Relaxed surfaces of In2BiAs (I-42d)

Miller indices refer to the conventional cell with roughly a = 6.5 Å, c = 12.9 Å. A slab's termination, or an adsorbate's site, needn't be the most stable one. Unless it was free, the lattice is the bulk crystal's, which may come from another functional.

A (102) slab with N added as an adsorbate (8 As, 8 Bi, 16 In and 1 N atoms), relaxed in RPBE with the first 16 atoms held:
33
Lattice="6.6137 0 0 0 18.6066 0 0 0 21.729" pbc="T T F"
Bi 6.596 13.905 5.739
Bi 0.033 18.591 5.714
As 0.058 4.703 5.939
As 6.596 9.312 5.939
In 5.298 2.49 6.604
In 5.427 6.977 6.651
In 5.237 11.475 6.797
In 5.123 16.285 6.781
In 1.511 9.423 8.183
In 1.675 13.929 8.22
In 1.294 4.648 8.349
In 1.468 18.441 8.338
Bi 3.16 6.967 8.523
As 3.146 11.608 8.506
Bi 3.144 2.311 8.596
As 3.141 16.247 8.607
Bi 6.514 13.974 10.649
As 6.441 18.576 10.598
Bi 6.493 9.272 10.692
As 6.436 4.568 10.802
In 4.694 11.642 10.812
In 4.767 16.398 10.88
In 4.957 2.265 10.991
In 4.807 6.834 11.036
In 2.211 9.542 12.438
In 1.78 18.422 12.418
N 3.279 7.566 12.471
In 2.061 13.768 12.632
In 1.777 4.325 12.697
As 3.546 11.636 13.284
Bi 3.378 2.035 13.542
Bi 3.378 16.242 13.541
As 2.229 6.836 13.739

A (102) slab with N added as an adsorbate (8 As, 8 Bi, 16 In and 1 N atoms, net moment 1 μB), relaxed in RPBE with the first 16 atoms held:
33
Lattice="6.6137 0 0 0 18.6066 0 0 0 21.729" pbc="T T F"
Bi 6.596 13.905 5.739
Bi 0.033 18.591 5.714
As 0.058 4.703 5.939
As 6.596 9.312 5.939
In 5.298 2.49 6.604
In 5.427 6.977 6.651
In 5.237 11.475 6.797
In 5.123 16.285 6.781
In 1.511 9.423 8.183
In 1.675 13.929 8.22
In 1.294 4.648 8.349
In 1.468 18.441 8.338
Bi 3.16 6.967 8.523
As 3.146 11.608 8.506
Bi 3.144 2.311 8.596
As 3.141 16.247 8.607
Bi 6.504 13.965 10.643
As 6.433 18.588 10.6
Bi 6.517 9.248 10.697
As 6.435 4.571 10.788
In 4.701 11.615 10.824
In 4.771 16.401 10.886
In 4.936 2.281 11.016
In 4.819 6.818 11.033
In 2.251 9.438 12.443
In 1.782 18.447 12.418
N 3.38 7.542 12.51
In 2.053 13.741 12.627
In 1.691 4.446 12.786
As 3.519 11.599 13.273
Bi 3.318 2.103 13.535
Bi 3.355 16.231 13.528
As 2.41 6.852 13.895

A (102) slab (8 As, 8 Bi and 16 In atoms), relaxed in RPBE with the first 16 atoms held:
32
Lattice="6.6137 0 0 0 18.6066 0 0 0 21.729" pbc="T T F"
Bi 6.596 13.905 5.739
Bi 0.033 18.591 5.714
As 0.058 4.703 5.939
As 6.596 9.312 5.939
In 5.298 2.49 6.604
In 5.427 6.977 6.651
In 5.237 11.475 6.797
In 5.123 16.285 6.781
In 1.511 9.423 8.183
In 1.675 13.929 8.22
In 1.294 4.648 8.349
In 1.468 18.441 8.338
Bi 3.16 6.967 8.523
As 3.146 11.608 8.506
Bi 3.144 2.311 8.596
As 3.141 16.247 8.607
Bi 6.448 13.928 10.631
As 6.451 18.598 10.623
As 6.457 4.613 10.726
Bi 6.469 9.243 10.705
In 4.617 11.576 10.87
In 4.775 16.406 10.887
In 4.977 2.301 11.013
In 4.821 6.795 11.041
In 1.936 4.759 12.437
In 1.808 18.555 12.462
In 2.126 9.249 12.572
In 1.994 13.739 12.615
As 3.292 6.922 13.287
As 3.366 11.527 13.275
Bi 3.283 2.33 13.496
Bi 3.334 16.242 13.511

A (102) slab (10 As, 10 Bi and 20 In atoms), relaxed in r2SCAN+rVV10:
40
Lattice="6.4063 0 0 0 18.044 0 0 0 23.7686" pbc="T T F"
Bi 0.041 13.456 6.934
Bi 0.133 18.037 6.97
As 0.054 9.024 7.216
As 0.157 4.577 7.262
In 5.199 2.418 7.807
In 5.307 6.772 7.908
In 5.005 15.782 7.894
In 5.104 11.123 7.991
In 1.607 13.483 9.404
In 1.422 9.16 9.488
As 3.053 11.254 9.631
As 3.046 15.731 9.633
In 1.422 17.852 9.589
Bi 3.03 2.229 9.653
In 1.249 4.514 9.683
Bi 3.043 6.774 9.653
In 4.679 15.855 11.745
Bi 6.332 13.472 11.79
As 6.289 17.993 11.791
In 4.881 2.218 11.884
In 4.469 11.24 11.884
As 6.289 4.486 11.978
In 4.679 6.624 12.023
Bi 6.332 9.007 11.979
Bi 3.03 2.206 14.116
As 3.046 6.748 14.135
As 3.053 11.226 14.137
Bi 3.043 15.705 14.115
In 1.249 17.965 14.086
In 1.422 4.627 14.179
In 1.422 13.32 14.281
In 1.607 8.996 14.364
In 5.104 11.356 15.778
In 5.005 6.697 15.874
In 5.307 15.707 15.861
In 5.199 2.017 15.961
As 0.157 17.902 16.507
As 0.054 13.455 16.552
Bi 0.133 4.443 16.799
Bi 0.041 9.023 16.835

A (110) slab (6 As, 6 Bi and 12 In atoms), relaxed in r2SCAN+rVV10:
24
Lattice="7.8023 0 0 -2.5423 7.3765 0 0 0 26.0729" pbc="T T F"
Bi 1.485 7.319 6.975
As -1.247 3.665 7.16
In -0.998 6.163 7.888
In 4.264 2.662 7.981
In 0.036 2.914 9.35
As 2.54 3.761 9.642
In 2.413 6.435 9.596
Bi 7.669 0.072 9.807
As 3.81 0.06 11.801
In 3.749 2.728 11.809
Bi 6.481 3.729 11.829
In -1.231 6.603 12.188
In 2.67 6.603 13.885
Bi 2.58 3.729 14.244
As 7.711 0.06 14.272
In -0.152 2.728 14.264
Bi 3.768 0.072 16.266
As 6.441 3.761 16.431
In -1.488 6.435 16.477
In 3.937 2.914 16.722
In 0.363 2.662 18.092
In 2.903 6.163 18.185
As 2.654 3.665 18.913
Bi -2.416 7.319 19.098

A (101) slab (12 As, 12 Bi and 24 In atoms), relaxed in r2SCAN+rVV10 with the first 26 atoms held:
48
Lattice="6.4063 0 0 0 14.229 0 0 0 31.6208" pbc="T T F"
As 0 1.394 11.52
As 3.203 8.509 11.52
In 1.602 6.461 12.053
In 4.805 13.576 12.053
Bi 3.203 4.23 12.95
Bi 0 11.345 12.95
In 1.398 2.091 13.665
In 4.601 9.206 13.665
Bi 0 7.066 14.38
Bi 3.203 14.181 14.38
In 4.805 4.836 15.277
In 1.602 11.95 15.277
As 0 2.788 15.81
As 3.203 9.903 15.81
In 5.008 0.649 16.525
In 1.805 7.763 16.525
As 3.203 5.624 17.24
As 0 12.739 17.24
In 1.602 3.577 17.774
In 4.805 10.691 17.774
Bi 3.203 1.346 18.671
Bi 0 8.46 18.671
In 4.601 6.321 19.386
In 1.398 13.436 19.386
Bi 0 4.182 20.101
Bi 3.203 11.297 20.101
Bi 5.891 0.594 7.327
In 0.686 3.912 7.755
Bi 3.714 2.551 8.303
Bi 0.186 9.884 8.296
In 5.095 12.354 8.59
In 1.613 0.741 9.468
In 5.221 7.935 9.924
As 0.09 5.627 10.013
As 3.056 12.794 10.16
In 1.7 10.574 10.724
In 4.966 3.515 10.776
In 4.727 2.023 21.038
In 1.606 9.039 21.033
As 6.28 14.168 21.471
As 3.351 7.05 21.661
In 2.226 4.666 21.876
In 5.009 11.98 22.28
In 1.987 0.412 22.972
As 3.342 2.674 23.21
As 0.57 10.314 23.179
In 4.443 8.953 23.779
Bi 2.595 12.039 24.208

A (100) slab (8 As, 8 Bi and 16 In atoms), relaxed in r2SCAN+rVV10:
32
Lattice="6.4063 0 0 0 12.7053 0 0 0 27.2726" pbc="T T F"
In 2.707 12.313 7.522
Bi 5.9 0.369 8.623
Bi 3.726 2.584 8.575
As 0.168 6.142 8.732
In 4.763 7.874 8.926
As 2.948 9.622 8.884
In 5.104 4.497 10.337
In 1.523 7.817 10.369
In 1.655 1.52 10.461
In 4.569 11.205 10.469
As 0.116 3.037 12.03
Bi 3.307 6.171 11.968
Bi 6.328 9.531 12.07
As 3.105 12.671 12.103
In 4.84 1.499 13.418
In 1.429 4.697 13.59
In 1.775 11.049 13.683
In 4.77 7.852 13.855
Bi 3.281 3.178 15.202
As 0.099 6.318 15.17
As 3.087 9.39 15.243
Bi 6.303 12.524 15.304
In 5.04 4.852 16.804
In 1.548 7.873 16.812
In 1.68 1.464 16.903
In 4.505 10.849 16.935
In 4.846 1.522 18.347
As 0.255 3.27 18.388
As 3.035 12.495 18.541
Bi 3.71 6.721 18.65
Bi 5.883 8.937 18.698
In 0.496 5.96 19.751

A (211) slab (8 As, 8 Bi and 16 In atoms), relaxed in r2SCAN+rVV10 with the first 12 atoms held:
32
Lattice="7.8023 0 0 -0.0877 11.9562 0 0 0 25.3787" pbc="T T F"
Bi 2.542 6.827 10.724
In 7.653 7.843 10.984
As 1.271 2.555 11.422
In 6.549 3.355 11.594
As 7.715 10.24 12.121
In 5.19 10.93 12.559
Bi 6.443 5.968 12.82
In 3.752 6.876 13.347
Bi 5.172 1.697 13.518
In 2.481 2.713 13.779
As 3.813 9.382 14.217
In 1.289 10.181 14.389
Bi 1.142 3.525 7.093
Bi 0.359 0.621 7.573
In 6.819 5.097 8.276
As 6.823 7.732 8.417
In 5.611 1.071 8.729
In 4.488 8.377 9.293
As 5.032 3.531 9.373
In 2.42 4.103 9.648
Bi 3.771 11.093 9.97
In 1.031 0.111 10.422
As 2.367 5.159 14.849
In 7.599 5.97 15.534
Bi 1.465 0.862 15.724
In 6.498 1.586 16.157
In 4.405 4.512 16.205
In 5.525 9.942 16.24
Bi 0.25 8.612 16.645
As 6.608 4.114 17.26
As 5.189 11.918 17.836
In 2.522 11.292 18.131

A (112) slab (6 As, 6 Bi and 12 In atoms), relaxed in r2SCAN+rVV10 with the first 12 atoms held:
24
Lattice="7.8023 0 0 0 9.0599 0 0 0 25.5248" pbc="T T F"
In 1.333 2.409 10.918
In 5.234 8.916 10.918
In 5.067 4.674 11.153
In 1.166 6.651 11.153
Bi 2.542 0 11.958
Bi 6.443 2.265 11.958
As 2.542 4.53 11.958
As 6.443 6.795 11.958
In 2.604 4.386 14.607
In 6.505 6.939 14.607
In 2.437 0.144 14.841
In 6.338 2.121 14.841
As 5.239 0.002 8.24
In 0.195 0.077 8.212
In 3.762 2.25 8.216
As 1.145 2.52 8.236
Bi 1.007 6.385 8.181
In 3.891 6.745 8.154
Bi 5.658 4.46 8.254
As 7.73 9.031 15.718
As 3.796 2.272 15.762
Bi 7.726 4.555 15.787
Bi 3.798 6.785 15.823
In 1.108 6.966 17.153

A (001) slab (4 As, 4 Bi and 8 In atoms), relaxed in r2SCAN+rVV10:
16
Lattice="6.4063 0 0 0 6.4063 0 0 0 27.1653" pbc="T T F"
In 1.764 1.627 8.571
Bi 6.105 3.489 8.59
As 3.426 6.159 8.793
In 4.851 1.416 10.374
In 1.608 4.936 10.388
As 0.039 0.009 11.983
Bi 3.213 3.168 12.012
In 5.013 4.818 13.548
In 1.394 1.615 13.618
As 6.367 3.212 15.182
Bi 3.193 6.371 15.153
In 4.799 1.733 16.777
In 1.555 4.619 16.791
As 2.98 2.956 18.372
Bi 0.301 0.286 18.575
In 4.642 4.83 18.594

A (116) slab (12 As, 12 Bi and 24 In atoms), relaxed in r2SCAN+rVV10 with the first 16 atoms held:
48
Lattice="9.0599 0 0 0 15.0013 0 0 0 24.5921" pbc="T T F"
As 0 2.69 11.067
Bi 4.53 2.69 11.067
As 2.265 10.191 11.067
Bi 6.795 10.191 11.067
In 4.674 5.545 11.485
In 6.651 13.046 11.485
In 8.916 5.284 11.607
In 2.409 12.785 11.607
Bi 2.265 6.087 12.985
As 6.795 6.087 12.985
Bi 0 13.588 12.985
As 4.53 13.588 12.985
In 0.144 1.441 13.404
In 2.121 8.942 13.404
In 4.386 1.18 13.526
In 6.939 8.681 13.526
Bi 5.771 3.21 6.955
Bi 5.554 10.71 6.955
As 2.983 3.347 7.125
As 8.342 10.848 7.125
In 6.568 5.72 8.092
In 4.757 13.22 8.092
In 2.509 5.624 8.247
In 8.816 13.125 8.247
Bi 9.058 6.824 9.072
Bi 2.266 14.325 9.072
As 4.54 6.97 9.206
As 6.785 14.471 9.206
In 2.185 2.306 9.494
In 0.08 9.807 9.494
In 6.879 2.147 9.554
In 4.445 9.647 9.554
Bi 6.738 2.15 14.84
Bi 4.587 9.651 14.84
As 2.276 1.998 14.857
As 9.049 9.499 14.857
In 6.597 5.038 15.447
In 4.728 12.538 15.447
In 2.248 4.583 15.585
In 0.017 12.083 15.585
In 7.661 0.069 16.579
In 1.437 0.158 16.591
In 3.663 7.57 16.579
In 0.828 7.659 16.591
As 4.465 5.147 16.974
As 6.86 12.648 16.974
Bi 8.877 5.076 17.226
Bi 2.448 12.576 17.226

A (310) slab (12 As, 12 Bi and 24 In atoms), relaxed in r2SCAN+rVV10 with the first 19 atoms held:
48
Lattice="11.9565 0 0 -5.206 10.7636 0 0 0 26.4218" pbc="T T F"
In 10.281 2.926 11.088
Bi 5.092 4.305 11.282
As -3.49 9.687 11.282
In 1.59 8.376 11.475
In 2.368 4.139 12.23
As 5.978 0 12.295
Bi -2.603 5.382 12.295
In 6.07 9.315 12.359
In -1.733 10.46 13.114
Bi 10.24 1.076 13.308
As 1.659 6.458 13.308
In 6.739 5.147 13.501
In 7.516 0.91 14.256
Bi 2.546 2.153 14.32
As 5.921 7.535 14.32
In -0.737 6.086 14.385
In 3.416 7.231 15.14
As 6.808 3.229 15.333
Bi -1.773 8.611 15.333
Bi 7.14 9.841 7.325
As 3.632 4.573 7.471
Bi 4.222 1.854 7.911
In 9.514 4.951 7.86
As 7.559 7.131 8.133
In 9.993 0.061 8.74
In 1.48 5.211 8.842
In 5.246 6.096 9
Bi 0.082 7.774 9.011
As 8.593 2.275 9.13
In 1.859 0.803 9.343
In 6.109 1.752 10.196
In -2.624 7.432 10.187
As 0.806 3.116 10.309
Bi 4.188 8.495 10.324
In -0.126 2.05 15.467
In 4.388 3.146 16.384
In 7.361 8.343 16.371
As -0.834 4.441 16.529
Bi 2.822 9.829 16.507
In 8.467 4.48 16.959
In 0.04 10.085 17.013
As 11.681 0.038 17.384
In 0.735 6.619 17.61
Bi 3.899 5.703 17.676
In 2.084 0.769 17.854
In 9.264 1.526 17.884
As 4.439 1.348 18.486
Bi 6.812 6.364 18.477

A (100) slab (8 As, 8 Bi and 16 In atoms), relaxed in r2SCAN+rVV10 with the first 12 atoms held:
32
Lattice="6.4063 0 0 0 12.7053 0 0 0 27.0689" pbc="T T F"
Bi 0 0 12.035
Bi 3.203 3.176 12.035
As 0 6.353 12.035
As 3.203 9.529 12.035
In 1.602 7.941 13.433
In 5.008 4.764 13.636
In 4.601 11.117 13.636
In 1.602 1.588 13.84
As 3.203 0 15.238
As 0 3.176 15.238
Bi 3.203 6.353 15.238
Bi 0 9.529 15.238
In 1.602 1.588 6.747
In 4.855 4.758 8.461
In 4.754 11.123 8.461
Bi 2.908 6.728 8.578
Bi 0.295 9.154 8.578
As 2.983 0.163 8.864
As 0.221 3.014 8.864
In 4.805 1.588 10.286
In 1.531 4.883 10.448
In 1.672 10.999 10.448
In 4.805 7.941 10.598
In 4.805 1.588 16.774
In 1.463 4.626 16.919
In 1.741 11.256 16.919
In 4.805 7.941 17.041
As 6.235 6.175 18.493
In 1.602 7.941 18.49
As 3.375 9.707 18.493
Bi 0.473 0.541 18.614
Bi 2.73 2.636 18.614
